Relaxed structures from a DFT study of interstitial B in InAl7N8 (Cm)

They can include metastable forms and reference structures, such as a clean host or a free molecule. Learned potentials proposed many of the starting structures, and made any amorphous part.

A periodic cell (Al28BIn4N32, charge -1), relaxed in DD-RSH-CAM:
65
Lattice="-5.0701 6.3149 5.4776 5.0701 6.3149 -5.4776 -5.1002 6.3149 -5.4806" pbc="T T T"
Al -0.055 11.056 -8.184
Al -2.564 15.641 -7.493
N -0.703 9.483 -7.387
Al -2.6 9.471 -7.257
Al -2.508 12.634 -7.263
N -0.589 12.647 -7.24
N -3.315 14.925 -5.914
N 2.163 9.476 -5.488
N -2.91 6.421 -5.429
Al 0.009 6.404 -5.423
Al -5.101 9.473 -5.415
N -3.152 9.454 -5.416
In 0.06 9.488 -5.448
N -2.943 12.439 -5.427
Al -0.016 12.617 -5.403
In -5.029 12.725 -5.428
In -5.011 18.83 -5.431
B -3.299 16.165 -5.287
Al 2.605 7.857 -4.605
Al -2.524 7.948 -4.474
N -5.696 7.97 -4.484
N -5.73 10.971 -4.466
Al -2.514 10.966 -4.471
Al -2.472 14.004 -4.528
N -0.655 7.839 -4.419
N -0.632 11.149 -4.416
N -5.841 14.343 -4.408
N -5.968 17.34 -4.354
Al -2.356 4.996 -4.335
N 1.918 7.781 -2.882
Al -5.089 7.89 -2.719
N -3.188 7.914 -2.673
Al 0.003 7.894 -2.67
Al -5.099 11.046 -2.72
N -3.194 11.03 -2.688
Al -0.009 11.05 -2.665
Al -5.108 14.248 -2.713
N -3.174 14.219 -2.742
N 1.89 4.745 -2.613
N -3.181 4.799 -2.613
Al 0.026 4.794 -2.616
N -5.772 9.464 -1.972
Al -2.482 3.18 -1.855
N -0.71 6.349 -1.879
N -0.69 12.624 -1.908
N -0.57 3.168 -1.795
Al -2.567 9.48 -1.774
N -0.677 9.487 -1.811
Al -7.564 12.614 -1.78
N -5.653 12.64 -1.796
Al -2.584 12.619 -1.826
Al -2.594 6.363 -1.73
In -5.226 9.529 0.046
N -3.155 12.657 -0.027
N -3.152 6.326 0.093
N -3.066 9.488 0.053
Al -0.247 9.557 0.081
Al -2.498 4.741 0.963
Al -2.598 7.921 1.013
Al -2.685 11.092 1.014
N -5.697 7.766 1.053
N -5.553 11.296 1.109
N -3.149 4.708 2.791
Al -5.076 7.873 2.81
N -3.174 7.867 2.832
